Relaxed structures: P63/mmc MoS2(0001) on F-43m InP(111)A

7 cells of MoS2(0001) on 4 of InP(111)A, with [1-540] along [10-1]; the film is strained by −0.9% and −0.9% in the plane and +1.0% along its normal. The learned potential PET-MAD placed the film on the substrate, for up to three pairs of terminations. DFT then relaxed up to 6 Å on each side of the interface, with the rest of the substrate held and the rest of the film rigid, and the same atoms of each slab alone.

The interface (28 In, 28 Mo, 28 P and 56 S atoms), relaxed in r2SCAN+rVV10:
140
Lattice="8.3241 0 0 4.162 7.2089 0 0 0 60.48" pbc="T T F"
In 2.091 1.188 6.881
P 10.403 6.006 7.959
P 4.054 2.339 8.175
P 8.445 2.329 8.167
P 6.247 6.134 8.179
In 6.249 3.601 8.692
In 10.407 3.769 9.103
In 8.472 7.128 9.107
In 12.339 7.119 9.103
P 6.243 3.603 11.387
P 2.084 3.61 11.632
P 4.159 7.205 11.631
P 8.328 7.207 11.633
In 2.081 1.202 12.4
In 6.243 1.202 12.4
In 4.162 4.806 12.4
In 8.324 4.806 12.4
P 2.081 1.202 14.949
P 6.243 1.202 14.949
P 4.162 4.806 14.949
P 8.324 4.806 14.949
In 4.162 2.403 15.799
In 8.324 2.403 15.799
In 6.243 6.007 15.799
In 10.405 6.007 15.799
P 4.162 2.403 18.347
P 8.324 2.403 18.347
P 6.243 6.007 18.347
P 10.405 6.007 18.347
In 0 0 19.197
In 4.162 0 19.197
In 2.081 3.604 19.197
In 6.243 3.604 19.197
P 0 0 21.745
P 4.162 0 21.745
P 2.081 3.604 21.745
P 6.243 3.604 21.745
In 2.081 1.202 22.595
In 6.243 1.202 22.595
In 4.162 4.806 22.595
In 8.324 4.806 22.595
P 2.067 1.204 25.138
P 6.247 1.219 25.135
P 4.15 4.821 25.136
P 8.325 4.826 25.16
In 4.153 2.41 25.951
In 8.32 2.406 26.034
In 6.216 6.017 26.034
In 10.417 6.042 26.042
P 4.14 2.415 28.546
P 8.309 2.134 28.608
P 5.963 6.155 28.606
P 10.672 6.201 28.62
In 6.378 3.701 28.793
In 10.235 3.734 28.765
In 8.303 7.037 28.774
S 6.308 0.533 31.903
S 0.965 1.547 31.908
S 3.925 2.587 31.931
S 6.891 3.616 31.905
S 9.878 4.633 31.91
S 4.516 5.673 31.901
S 7.507 6.717 31.91
Mo 8.092 0.182 33.469
Mo 2.741 1.216 33.486
Mo 5.71 2.241 33.48
Mo 8.685 3.265 33.47
Mo 3.337 4.303 33.483
Mo 6.304 5.338 33.466
Mo 9.287 6.363 33.471
S 6.31 0.524 35.039
S 0.951 1.554 35.042
S 6.901 3.62 35.032
S 9.871 4.642 35.037
S 4.527 5.68 35.039
S 7.5 6.701 35.037
S 3.93 2.587 35.053
S 8.091 0.182 38.157
S 2.74 1.212 38.157
S 5.713 2.242 38.157
S 8.685 3.272 38.157
S 3.334 4.302 38.157
S 6.307 5.332 38.157
S 9.28 6.361 38.157
Mo 6.307 0.526 39.72
Mo 0.955 1.556 39.72
Mo 3.928 2.585 39.72
Mo 6.901 3.615 39.72
Mo 9.874 4.645 39.72
Mo 4.523 5.675 39.72
Mo 7.496 6.705 39.72
S 8.091 0.183 41.284
S 2.74 1.212 41.284
S 5.713 2.242 41.284
S 8.685 3.272 41.284
S 3.334 4.302 41.284
S 6.307 5.332 41.284
S 9.28 6.362 41.284
S 6.306 0.526 44.42
S 0.955 1.556 44.42
S 3.928 2.586 44.42
S 6.901 3.616 44.42
S 9.873 4.646 44.42
S 4.522 5.676 44.42
S 7.495 6.705 44.42
Mo 8.09 0.183 45.983
Mo 2.739 1.212 45.983
Mo 5.712 2.242 45.983
Mo 8.685 3.272 45.983
Mo 3.334 4.302 45.983
Mo 6.306 5.332 45.983
Mo 9.279 6.362 45.983
S 6.307 0.525 47.546
S 0.955 1.555 47.546
S 3.928 2.585 47.546
S 6.901 3.615 47.546
S 9.874 4.645 47.546
S 4.523 5.675 47.546
S 7.496 6.705 47.546
S 8.086 0.183 50.598
S 2.735 1.213 50.598
S 5.708 2.243 50.598
S 8.681 3.272 50.598
S 3.33 4.302 50.598
S 6.303 5.332 50.598
S 9.276 6.362 50.598
Mo 6.302 0.524 52.161
Mo 0.951 1.554 52.161
Mo 3.924 2.584 52.161
Mo 6.896 3.614 52.161
Mo 9.869 4.644 52.161
Mo 4.518 5.674 52.161
Mo 7.491 6.704 52.161
S 8.087 0.182 53.724
S 2.736 1.212 53.724
S 5.709 2.242 53.724
S 8.682 3.272 53.724
S 3.33 4.302 53.724
S 6.303 5.332 53.724
S 9.276 6.361 53.724

The strained slab of P63/mmc MoS2(0001) alone (28 Mo and 56 S atoms), relaxed in r2SCAN+rVV10:
84
Lattice="8.3241 0 0 4.162 7.2089 0 0 0 35.84" pbc="T T F"
S 6.285 0.543 7.05
S 0.934 1.573 7.049
S 3.907 2.603 7.049
S 6.88 3.632 7.05
S 9.853 4.662 7.049
S 4.502 5.692 7.05
S 7.474 6.722 7.05
Mo 8.068 0.199 8.612
Mo 2.717 1.229 8.612
Mo 5.69 2.259 8.611
Mo 8.663 3.288 8.612
Mo 3.312 4.318 8.612
Mo 6.284 5.348 8.612
Mo 9.257 6.378 8.612
S 6.284 0.545 10.174
S 0.933 1.574 10.174
S 3.906 2.604 10.173
S 6.878 3.634 10.174
S 9.852 4.664 10.174
S 4.5 5.693 10.173
S 7.473 6.723 10.174
S 8.067 0.199 13.225
S 2.715 1.229 13.225
S 5.688 2.259 13.225
S 8.661 3.288 13.225
S 3.31 4.318 13.225
S 6.283 5.348 13.225
S 9.256 6.378 13.225
Mo 6.282 0.542 14.788
Mo 0.931 1.572 14.788
Mo 3.904 2.602 14.788
Mo 6.877 3.632 14.788
Mo 9.85 4.662 14.788
Mo 4.499 5.691 14.788
Mo 7.471 6.721 14.788
S 8.067 0.199 16.351
S 2.715 1.229 16.351
S 5.688 2.259 16.351
S 8.661 3.289 16.351
S 3.31 4.319 16.351
S 6.283 5.348 16.351
S 9.256 6.378 16.351
S 6.282 0.543 19.487
S 0.93 1.573 19.487
S 3.903 2.603 19.487
S 6.876 3.632 19.487
S 9.849 4.662 19.487
S 4.498 5.692 19.487
S 7.471 6.722 19.487
Mo 8.066 0.199 21.05
Mo 2.715 1.229 21.05
Mo 5.688 2.259 21.05
Mo 8.661 3.289 21.05
Mo 3.309 4.318 21.05
Mo 6.282 5.348 21.05
Mo 9.255 6.378 21.05
S 6.282 0.542 22.614
S 0.931 1.572 22.614
S 3.904 2.602 22.614
S 6.877 3.632 22.614
S 9.85 4.661 22.614
S 4.499 5.691 22.614
S 7.471 6.721 22.614
S 8.062 0.199 25.666
S 2.711 1.229 25.666
S 5.684 2.259 25.666
S 8.657 3.289 25.666
S 3.305 4.319 25.666
S 6.278 5.349 25.666
S 9.251 6.378 25.666
Mo 6.278 0.541 27.228
Mo 0.926 1.571 27.228
Mo 3.899 2.601 27.228
Mo 6.872 3.631 27.228
Mo 9.845 4.66 27.228
Mo 4.494 5.69 27.228
Mo 7.467 6.72 27.228
S 8.063 0.199 28.791
S 2.712 1.229 28.791
S 5.684 2.259 28.791
S 8.657 3.288 28.791
S 3.306 4.318 28.791
S 6.279 5.348 28.791
S 9.252 6.378 28.791

The interface (28 In, 28 Mo, 28 P and 56 S atoms), relaxed in r2SCAN+rVV10:
140
Lattice="8.3241 0 0 4.162 7.2089 0 0 0 60.48" pbc="T T F"
P 4.209 2.432 6.966
P 8.28 2.431 6.963
P 6.242 5.951 6.963
In 6.245 3.604 8.039
In 0.385 0.223 8.064
In 3.786 0.215 8.057
In 2.081 3.165 8.063
P 6.245 3.603 10.6
P 10.407 3.626 10.573
P 8.344 7.197 10.572
P 12.468 7.197 10.574
In 2.082 1.201 11.439
In 6.243 1.217 11.424
In 4.178 4.798 11.424
In 8.311 4.798 11.423
P 2.081 1.202 13.979
P 6.243 1.202 13.979
P 4.162 4.806 13.979
P 8.324 4.806 13.979
In 4.162 2.403 14.829
In 8.324 2.403 14.829
In 6.243 6.007 14.829
In 10.405 6.007 14.829
P 4.162 2.403 17.378
P 8.324 2.403 17.378
P 6.243 6.007 17.378
P 10.405 6.007 17.378
In 0 0 18.227
In 4.162 0 18.227
In 2.081 3.604 18.227
In 6.243 3.604 18.227
P 0 0 20.776
P 4.162 0 20.776
P 2.081 3.604 20.776
P 6.243 3.604 20.776
In 2.081 1.202 21.626
In 6.243 1.202 21.626
In 4.162 4.806 21.626
In 8.324 4.806 21.626
P 2.081 1.202 24.174
P 6.243 1.202 24.174
P 4.162 4.806 24.174
P 8.324 4.806 24.174
In 4.144 2.413 24.991
In 8.34 2.411 24.991
In 10.403 5.987 24.991
In 6.241 6.007 25.137
P 4.009 2.481 27.514
P 8.463 2.484 27.515
P 10.388 5.844 27.515
P 6.232 6.003 27.846
In 4.283 0.078 28.285
In 8.175 0.075 28.276
In 6.234 3.439 28.279
In 10.396 3.605 28.975
P 6.222 1.191 29.824
S 9.179 2.212 31.731
S 3.822 3.258 31.726
S 9.756 5.301 31.725
S 3.241 0.151 31.75
S 6.78 4.267 31.753
S 4.414 6.352 31.752
S 6.199 1.188 31.874
Mo 2.636 1.888 33.304
Mo 8.586 3.927 33.304
Mo 3.213 4.959 33.303
Mo 6.2 5.993 33.317
Mo 8.018 0.834 33.365
Mo 5.594 2.939 33.367
Mo 9.146 6.999 33.364
S 3.201 0.168 34.895
S 6.2 1.187 34.905
S 9.193 2.231 34.893
S 3.798 3.26 34.895
S 6.815 4.294 34.896
S 9.767 5.283 34.894
S 4.419 6.308 34.894
S 1.424 0.502 38.076
S 4.397 1.532 38.076
S 7.37 2.562 38.076
S 10.343 3.592 38.076
S 4.992 4.622 38.076
S 7.965 5.651 38.076
S 10.938 6.681 38.076
Mo 7.964 0.846 39.639
Mo 2.613 1.875 39.639
Mo 5.586 2.905 39.639
Mo 8.559 3.935 39.639
Mo 3.208 4.965 39.639
Mo 6.181 5.995 39.639
Mo 9.153 7.024 39.639
S 1.424 0.502 41.203
S 4.397 1.532 41.203
S 7.37 2.562 41.203
S 10.343 3.592 41.203
S 4.992 4.622 41.203
S 7.965 5.652 41.203
S 10.938 6.681 41.203
S 7.964 0.846 44.339
S 2.612 1.876 44.339
S 5.585 2.906 44.339
S 8.558 3.936 44.339
S 3.207 4.965 44.339
S 6.18 5.995 44.339
S 9.153 7.025 44.339
Mo 1.424 0.502 45.902
Mo 4.397 1.532 45.902
Mo 7.37 2.562 45.902
Mo 10.342 3.592 45.902
Mo 4.991 4.622 45.902
Mo 7.964 5.652 45.902
Mo 10.937 6.681 45.902
S 7.964 0.845 47.466
S 2.613 1.875 47.466
S 5.586 2.905 47.466
S 8.559 3.935 47.466
S 3.208 4.965 47.466
S 6.181 5.995 47.466
S 9.153 7.024 47.466
S 1.42 0.503 50.518
S 4.393 1.532 50.518
S 7.366 2.562 50.518
S 10.339 3.592 50.518
S 4.987 4.622 50.518
S 7.96 5.652 50.518
S 10.933 6.682 50.518
Mo 7.959 0.844 52.08
Mo 2.608 1.874 52.08
Mo 5.581 2.904 52.08
Mo 8.554 3.934 52.08
Mo 3.203 4.964 52.08
Mo 6.176 5.994 52.08
Mo 9.149 7.023 52.08
S 1.421 0.502 53.643
S 4.393 1.532 53.643
S 7.366 2.562 53.643
S 10.339 3.592 53.643
S 4.988 4.622 53.643
S 7.961 5.651 53.643
S 10.934 6.681 53.643
